Relaxed point defects in Sr2Bi2S5 (Pnma)

Each is one defect in a periodic cell, named by the atoms that it adds and removes. Nearby atoms may have rearranged, and its site needn't be the most stable one. Unless it was free, the lattice is the bulk crystal's, which may come from another functional.

One S vacancy (Bi24S59Sr24), relaxed in r2SCAN+rVV10:
107
Lattice="0 0 -11.0557 0 -12.3235 -22.1114 -20.5623 0 0" pbc="T T T"
S -17.811 -11.297 -31.231
Bi -9.753 -11.297 -30.881
S -3.716 -11.297 -30.752
S -13.849 -11.297 -30.325
Bi -19.951 -11.297 -29.848
S -7.561 -11.297 -29.568
Sr -12.444 -11.297 -27.724
S -15.603 -11.297 -27.57
Sr -8.215 -9.245 -27.505
S -1.674 -11.297 -27.097
Bi -17.796 -11.297 -26.375
S -9.946 -11.297 -26.128
Sr -4.45 -11.297 -25.669
S -12.986 -9.245 -25.635
Bi -0.636 -9.262 -25.457
S -6.679 -9.28 -24.921
S -16.977 -9.233 -24.778
Bi -10.769 -9.342 -24.328
Sr -14.656 -11.297 -24.167
S -2.791 -9.292 -24.057
S -20.057 -11.297 -23.795
S -20.152 -7.166 -23.783
Bi -7.525 -7.229 -23.372
Bi -7.465 -11.297 -23.103
S -11.916 -11.297 -22.682
S -11.904 -7.177 -22.668
Sr -18.474 -9.232 -22.212
S -5.32 -7.236 -22.162
Sr -1.892 -11.297 -22.045
S -15.239 -9.233 -22.016
Sr -2.102 -7.193 -22.045
S -8.654 -9.203 -21.469
Bi -13.021 -9.217 -20.85
S -0.435 -9.218 -20.495
S -17.81 -7.184 -20.169
Sr -5.971 -9.21 -19.983
Sr -5.904 -5.135 -20.028
Bi -9.696 -7.17 -19.852
S -3.576 -7.164 -19.46
S -13.826 -7.204 -19.225
Bi -19.974 -7.176 -18.822
Sr -16.138 -9.242 -18.68
Sr -16.125 -5.135 -18.682
S -7.537 -7.171 -18.483
S -10.73 -9.251 -18.194
S -10.731 -5.135 -18.164
Bi -2.796 -9.238 -17.933
Bi -2.755 -5.135 -17.83
S -18.922 -9.253 -17.175
S -18.914 -5.135 -17.178
S -4.992 -9.245 -16.738
S -4.956 -5.135 -16.663
Sr -12.332 -7.202 -16.633
S -15.591 -7.188 -16.511
S -15.591 -3.081 -16.511
Sr -8.226 -5.135 -16.441
S -1.695 -7.264 -16.044
S -1.695 -3.005 -16.044
Bi -17.787 -7.186 -15.331
Bi -17.787 -3.083 -15.331
S -9.807 -7.206 -14.915
S -9.807 -3.064 -14.915
S -13.011 -5.135 -14.611
Sr -4.434 -7.212 -14.525
Sr -4.434 -3.058 -14.525
Bi -0.585 -5.135 -14.339
S -6.69 -5.135 -13.887
S -16.988 -5.135 -13.716
Bi -10.853 -5.135 -13.242
Sr -14.648 -7.192 -13.111
Sr -14.648 -3.078 -13.111
S -2.774 -5.135 -13.036
S -20.152 -3.103 -12.727
Bi -7.525 -3.04 -12.316
S -11.904 -3.093 -11.612
Sr -18.474 -1.037 -11.156
Sr -18.491 -5.135 -11.149
S -5.32 -3.033 -11.107
S -15.226 -5.135 -10.954
Sr -2.102 -3.076 -10.989
S -15.239 -1.037 -10.96
S -8.623 -5.135 -10.444
S -8.654 -1.067 -10.414
Bi -12.996 -5.135 -9.813
Bi -13.021 -1.052 -9.794
S -0.448 -5.135 -9.445
S -0.435 -1.052 -9.439
S -17.81 -3.086 -9.113
Sr -5.971 -1.059 -8.927
Bi -9.696 -3.1 -8.797
S -3.576 -3.106 -8.404
S -13.826 -3.066 -8.169
Bi -19.974 -3.094 -7.766
Sr -16.138 -1.027 -7.624
S -7.537 -3.099 -7.427
S -10.73 -1.018 -7.138
Bi -2.796 -1.031 -6.878
S -18.922 -1.017 -6.119
S -4.992 -1.024 -5.683
Sr -12.332 -3.068 -5.577
Sr -8.215 -1.025 -5.393
S -12.986 -1.025 -3.524
Bi -0.636 -1.007 -3.346
S -6.679 -0.989 -2.81
S -16.977 -1.036 -2.667
Bi -10.769 -0.927 -2.216
S -2.791 -0.978 -1.945
